Relaxed structures: Pnma PbCl2(100) on Fd-3m Ge(100)

2 cells of PbCl2(100) on 5 of Ge(100), with [010] along [01-3]; the film is strained by −1.1% and −1.2% in the plane and +1.4% along its normal. The learned potential PET-MAD placed the film on the substrate, for up to three pairs of terminations. DFT then relaxed up to 6 Å on each side of the interface, with the rest of the substrate held and the rest of the film rigid, and the same atoms of each slab alone.

The interface (40 Cl, 80 Ge, 10 H and 20 Pb atoms), relaxed in r2SCAN+rVV10:
150
Lattice="4.0008 8.0016 0 -8.0016 4.0008 0 0 0 56" pbc="T T F"
H -2.807 2.016 6.62
H -1.188 2.007 6.625
H -6.807 6.016 6.62
H -5.189 6.008 6.625
H -2.807 6.016 6.62
H -1.188 6.008 6.625
H 1.194 6.016 6.62
H 2.812 6.008 6.625
H -2.807 10.017 6.62
H -1.188 10.009 6.625
Ge -3.996 2.009 7.564
Ge 0.005 2.009 7.564
Ge -3.996 6.01 7.564
Ge 0.005 6.01 7.564
Ge -3.996 10.011 7.564
Ge 0.003 0.008 8.942
Ge -3.997 4.009 8.942
Ge 0.003 4.009 8.942
Ge -3.997 8.01 8.942
Ge 0.003 8.01 8.942
Ge -5.998 4.005 10.351
Ge -1.997 4.005 10.351
Ge 2.004 4.005 10.351
Ge -1.997 8.006 10.351
Ge 2.004 8.006 10.351
Ge -1.999 2.005 11.772
Ge -6 6.005 11.772
Ge -1.999 6.005 11.772
Ge 2.001 6.005 11.772
Ge -2 10.006 11.772
Ge -4.001 2 13.188
Ge 0 2 13.188
Ge -4.001 6.001 13.188
Ge 0 6.001 13.188
Ge -4.001 10.002 13.188
Ge 0 0 14.603
Ge -4.001 4.001 14.603
Ge 0 4.001 14.603
Ge -4.001 8.002 14.603
Ge 0 8.002 14.603
Ge -6.001 4.001 16.017
Ge -2 4.001 16.017
Ge 2 4.001 16.017
Ge -2 8.002 16.017
Ge 2 8.002 16.017
Ge -2 2 17.432
Ge -6.001 6.001 17.432
Ge -2 6.001 17.432
Ge 2 6.001 17.432
Ge -2 10.002 17.432
Ge -4.001 2 18.846
Ge 0 2 18.846
Ge -4.001 6.001 18.846
Ge 0 6.001 18.846
Ge -4.001 10.002 18.846
Ge 0 0 20.261
Ge -4.001 4.001 20.261
Ge 0 4.001 20.261
Ge -4.001 8.002 20.261
Ge 0 8.002 20.261
Ge -6.001 4.001 21.675
Ge -2 4.001 21.675
Ge 2 4.001 21.675
Ge -2 8.002 21.675
Ge 2 8.002 21.675
Ge -2 2 23.09
Ge -6.001 6.001 23.09
Ge -2 6.001 23.09
Ge 2 6.001 23.09
Ge -2 10.002 23.09
Ge 0.011 2.058 24.474
Ge -4.015 5.988 24.516
Ge -0.011 6.076 24.49
Ge -4.001 9.922 24.515
Ge -0.023 10.011 24.532
Ge 3.985 8.003 25.76
Ge 0.085 4.099 25.878
Ge -4.177 4.011 25.955
Ge -4.078 7.913 26.023
Ge -0.031 8.033 25.994
Ge -2.029 3.929 27.102
Ge 2.068 7.851 27.252
Ge -6.227 4.082 27.395
Ge -2.056 8.208 27.446
Ge 1.944 4.039 27.547
Ge -1.255 1.945 28.261
Ge -1.992 5.917 28.48
Ge -2.768 10.152 28.831
Ge -6.811 6.037 28.899
Ge 2.663 6.077 28.881
Cl -3.831 5.661 29.782
Cl -0.511 5.151 30.098
Cl -2.441 1.907 30.304
Cl -1.161 8.136 31.15
Pb -5.311 2.835 31.19
Pb 1.605 6.877 31.526
Pb 0.081 2.576 31.714
Cl -5.711 8.212 32.265
Cl -3.765 11.794 32.285
Pb -3.172 6.777 32.588
Cl -3.128 1.688 33.726
Cl -0.998 5.523 33.713
Cl -4.793 5.005 34.141
Cl -2.784 8.953 34.207
Cl 0.125 2.502 34.8
Cl 2.116 6.556 34.855
Pb -2.569 3.795 35.64
Pb -0.448 7.915 35.663
Pb -7.536 3.854 35.858
Pb -5.535 7.855 35.858
Cl -4.916 2.546 36.597
Cl -2.915 6.546 36.597
Cl -1.625 0.893 37.508
Cl 0.376 4.894 37.508
Cl -6.025 5.603 37.858
Cl -4.025 9.604 37.858
Cl -2.732 3.947 38.764
Cl -0.731 7.948 38.764
Pb -0.115 2.643 39.508
Pb 1.885 6.644 39.508
Pb -5.117 2.635 39.693
Pb -3.116 6.636 39.693
Cl -7.734 3.95 40.438
Cl -5.733 7.95 40.438
Cl -3.023 1.6 41.348
Cl -1.023 5.601 41.348
Cl -4.623 4.896 41.695
Cl -2.623 8.897 41.695
Cl 0.083 2.546 42.603
Cl 2.083 6.546 42.603
Pb -2.533 3.856 43.341
Pb -0.533 7.857 43.341
Pb -7.536 3.854 43.531
Pb -5.535 7.855 43.531
Cl -4.925 2.551 44.263
Cl -2.925 6.551 44.263
Cl -1.639 0.908 45.112
Cl 0.361 4.909 45.112
Cl -6.056 5.617 45.569
Cl -4.055 9.618 45.569
Cl -2.734 3.954 46.56
Cl -0.733 7.955 46.56
Pb -0.222 2.696 47.05
Pb 1.778 6.697 47.05
Pb -5.561 2.878 47.534
Pb -3.561 6.879 47.534
Cl -0.102 0.139 48.371
Cl 1.899 4.14 48.371
Cl -4.625 4.903 49.227
Cl -2.625 8.903 49.227

The strained slab of Pnma PbCl2(100) alone (40 Cl and 20 Pb atoms), relaxed in r2SCAN+rVV10:
60
Lattice="4.0008 8.0016 0 -8.0016 4.0008 0 0 0 33.6" pbc="T T F"
Cl -0.175 5.071 7.237
Cl 1.826 9.07 7.237
Cl -3.62 4.281 8.09
Cl -1.62 8.282 8.089
Pb -1.109 3.057 8.907
Pb 0.89 7.059 8.908
Pb -3.744 6.838 9.421
Pb -1.743 10.84 9.42
Cl 1.719 4.101 9.884
Cl 3.72 8.101 9.882
Cl -1.587 5.749 10.875
Cl 0.413 9.753 10.874
Cl -5.173 5.05 11.325
Cl -3.174 9.051 11.322
Cl -0.484 2.703 12.135
Cl 1.516 6.701 12.134
Pb -3.055 3.99 12.953
Pb 1.891 4.014 13.05
Pb -1.054 7.992 12.951
Pb 3.892 8.015 13.05
Cl -3.49 6.706 13.788
Cl -1.49 10.707 13.788
Cl -0.2 5.054 14.7
Cl 1.801 9.055 14.7
Cl -6.601 5.763 15.049
Cl -4.6 9.764 15.049
Cl -3.307 4.107 15.956
Cl -1.306 8.108 15.956
Pb -0.69 2.803 16.699
Pb 1.31 6.804 16.699
Pb -3.691 6.796 16.885
Pb -1.691 10.797 16.885
Cl 1.693 4.109 17.629
Cl 3.694 8.11 17.629
Cl -1.598 5.761 18.539
Cl 0.402 9.761 18.539
Cl -5.199 5.056 18.887
Cl -3.198 9.056 18.887
Cl -0.493 2.705 19.794
Cl 1.508 6.706 19.794
Pb -3.109 4.016 20.532
Pb -1.108 8.017 20.532
Pb 1.891 4.014 20.722
Pb 3.892 8.015 20.722
Cl -3.5 6.711 21.454
Cl -1.5 10.712 21.454
Cl -0.214 5.069 22.303
Cl 1.786 9.07 22.303
Cl -6.631 5.777 22.76
Cl -4.63 9.777 22.76
Cl -3.309 4.114 23.752
Cl -1.309 8.115 23.752
Pb -0.797 2.856 24.241
Pb 1.203 6.857 24.241
Pb -4.136 7.039 24.726
Pb -2.136 11.04 24.726
Cl 1.324 4.3 25.562
Cl 3.324 8.301 25.562
Cl -5.2 5.063 26.418
Cl -3.2 9.063 26.418

The interface (40 Cl, 80 Ge, 10 H and 20 Pb atoms), relaxed in r2SCAN+rVV10:
150
Lattice="4.0008 8.0016 0 -8.0016 4.0008 0 0 0 60.48" pbc="T T F"
H -2.807 2.016 7.873
H -1.188 2.007 7.878
H -6.807 6.016 7.873
H -5.189 6.008 7.878
H -2.807 6.016 7.873
H -1.188 6.008 7.878
H 1.194 6.016 7.873
H 2.812 6.008 7.878
H -2.807 10.017 7.873
H -1.188 10.009 7.878
Ge -3.996 2.009 8.818
Ge 0.005 2.009 8.818
Ge -3.996 6.01 8.818
Ge 0.005 6.01 8.818
Ge -3.996 10.011 8.818
Ge 0.003 0.008 10.195
Ge -3.997 4.009 10.195
Ge 0.003 4.009 10.195
Ge -3.997 8.01 10.195
Ge 0.003 8.01 10.195
Ge -5.998 4.005 11.604
Ge -1.997 4.005 11.604
Ge 2.004 4.005 11.604
Ge -1.997 8.006 11.604
Ge 2.004 8.006 11.604
Ge -1.999 2.005 13.025
Ge -6 6.005 13.025
Ge -1.999 6.005 13.025
Ge 2.001 6.005 13.025
Ge -2 10.006 13.025
Ge -4.001 2 14.442
Ge 0 2 14.442
Ge -4.001 6.001 14.442
Ge 0 6.001 14.442
Ge -4.001 10.002 14.442
Ge 0 0 15.856
Ge -4.001 4.001 15.856
Ge 0 4.001 15.856
Ge -4.001 8.002 15.856
Ge 0 8.002 15.856
Ge -6.001 4.001 17.271
Ge -2 4.001 17.271
Ge 2 4.001 17.271
Ge -2 8.002 17.271
Ge 2 8.002 17.271
Ge -2 2 18.685
Ge -6.001 6.001 18.685
Ge -2 6.001 18.685
Ge 2 6.001 18.685
Ge -2 10.002 18.685
Ge -4.001 2 20.1
Ge 0 2 20.1
Ge -4.001 6.001 20.1
Ge 0 6.001 20.1
Ge -4.001 10.002 20.1
Ge 0 0 21.514
Ge -4.001 4.001 21.514
Ge 0 4.001 21.514
Ge -4.001 8.002 21.514
Ge 0 8.002 21.514
Ge -6.001 4.001 22.929
Ge -2 4.001 22.929
Ge 2 4.001 22.929
Ge -2 8.002 22.929
Ge 2 8.002 22.929
Ge -2 2 24.343
Ge -6.001 6.001 24.343
Ge -2 6.001 24.343
Ge 2 6.001 24.343
Ge -2 10.002 24.343
Ge 0.003 2.057 25.727
Ge -4 9.948 25.747
Ge -4.007 5.907 25.765
Ge 0.008 6.082 25.759
Ge -0.006 10.003 25.804
Ge -7.951 4.012 27.046
Ge 0.043 4.094 27.126
Ge -4.014 7.899 27.151
Ge -4.043 3.957 27.299
Ge -0.03 8.032 27.278
Ge -1.917 4.034 28.565
Ge -6.029 7.825 28.633
Ge 2.099 8.03 28.555
Ge -6.129 4.062 28.676
Ge -2.096 8.029 28.666
Ge 2.916 5.928 29.468
Ge -1.117 2.029 29.778
Ge -2.196 5.966 30.076
Ge -2.67 10.048 30.061
Ge -6.511 5.975 30.289
Cl -0.119 6.109 31.077
Cl -2.6 2.097 31.56
Pb -3.912 5.215 32.349
Pb -1.181 8.729 32.341
Cl -1.738 4.185 33.94
Cl -3.216 7.455 33.852
Cl -5.291 2.876 34.146
Cl 0.647 7.736 34.248
Cl -0.274 0.836 34.949
Cl 1.664 4.681 34.969
Pb -3.04 2.114 35.855
Pb -0.826 5.965 35.93
Pb -4.048 10.184 36.061
Pb -6.094 6.143 36.157
Cl -3.479 4.846 36.787
Cl -1.479 8.794 36.821
Cl -0.182 3.199 37.695
Cl 1.856 7.161 37.694
Cl -6.581 3.881 38.077
Cl -4.58 7.882 38.077
Cl -3.287 2.226 38.984
Cl -1.286 6.227 38.984
Pb -0.67 0.922 39.727
Pb 1.33 4.923 39.727
Pb -3.671 4.915 39.913
Pb -1.671 8.916 39.913
Cl -6.288 6.229 40.657
Cl -4.288 10.23 40.657
Cl -1.578 3.879 41.567
Cl 0.422 7.88 41.567
Cl -5.179 3.175 41.915
Cl -3.178 7.175 41.915
Cl -0.472 0.824 42.822
Cl 1.528 4.825 42.822
Pb -3.089 2.135 43.56
Pb -1.088 6.136 43.56
Pb -6.091 6.134 43.75
Pb -4.09 10.134 43.75
Cl -3.471 4.825 44.489
Cl -1.47 8.826 44.489
Cl -0.18 3.173 45.4
Cl 1.821 7.173 45.4
Cl -6.581 3.881 45.75
Cl -4.58 7.882 45.75
Cl -3.296 2.237 46.647
Cl -1.295 6.238 46.647
Pb -0.628 0.89 47.376
Pb 1.372 4.891 47.376
Pb -3.665 4.919 47.65
Pb -1.665 8.92 47.65
Cl -6.338 6.256 48.487
Cl -4.338 10.257 48.487
Cl -1.432 3.805 49.145
Cl 0.568 7.806 49.145
Cl -5.046 3.113 49.644
Cl -3.045 7.114 49.644
Pb -3.099 2.122 51.149
Pb -1.098 6.123 51.149
Cl -2.919 4.54 52.519
Cl -0.918 8.541 52.519

The strained slab of Pnma PbCl2(100) alone (40 Cl and 20 Pb atoms), relaxed in r2SCAN+rVV10:
60
Lattice="4.0008 8.0016 0 -8.0016 4.0008 0 0 0 35.84" pbc="T T F"
Cl -3.833 2.498 7.14
Cl -1.833 6.499 7.14
Pb -3.665 4.916 8.504
Pb -1.665 8.916 8.504
Cl -1.714 3.942 10.015
Cl 0.286 7.943 10.015
Cl -5.327 3.247 10.505
Cl -3.327 7.247 10.505
Cl -0.419 0.797 11.147
Cl 1.581 4.798 11.147
Pb -3.099 2.131 12.003
Pb -1.098 6.132 12.003
Pb -6.146 6.16 12.269
Pb -4.146 10.161 12.269
Cl -3.468 4.817 13.009
Cl -1.468 8.817 13.009
Cl -0.188 3.179 13.884
Cl 1.812 7.18 13.884
Cl -6.598 3.887 14.259
Cl -4.598 7.888 14.259
Cl -3.305 2.232 15.165
Cl -1.304 6.232 15.165
Pb -0.688 0.927 15.909
Pb 1.312 4.928 15.909
Pb -3.689 4.921 16.094
Pb -1.689 8.921 16.094
Cl -6.306 6.235 16.839
Cl -4.306 10.236 16.839
Cl -1.596 3.885 17.749
Cl 0.404 7.886 17.749
Cl -5.196 3.18 18.096
Cl -3.196 7.181 18.096
Cl -0.49 0.83 19.004
Cl 1.51 4.831 19.004
Pb -3.106 2.141 19.742
Pb -1.106 6.142 19.742
Pb -6.108 6.139 19.932
Pb -4.108 10.14 19.932
Cl -3.488 4.831 20.67
Cl -1.488 8.832 20.67
Cl -0.198 3.179 21.581
Cl 1.803 7.179 21.581
Cl -6.598 3.887 21.931
Cl -4.598 7.888 21.931
Cl -3.313 2.243 22.829
Cl -1.313 6.244 22.829
Pb -0.646 0.896 23.558
Pb 1.354 4.897 23.558
Pb -3.683 4.925 23.832
Pb -1.682 8.926 23.832
Cl -6.356 6.262 24.669
Cl -4.356 10.263 24.669
Cl -1.45 3.811 25.326
Cl 0.55 7.812 25.326
Cl -5.063 3.119 25.825
Cl -3.063 7.12 25.825
Pb -3.116 2.128 27.33
Pb -1.116 6.129 27.33
Cl -2.937 4.546 28.7
Cl -0.936 8.547 28.7
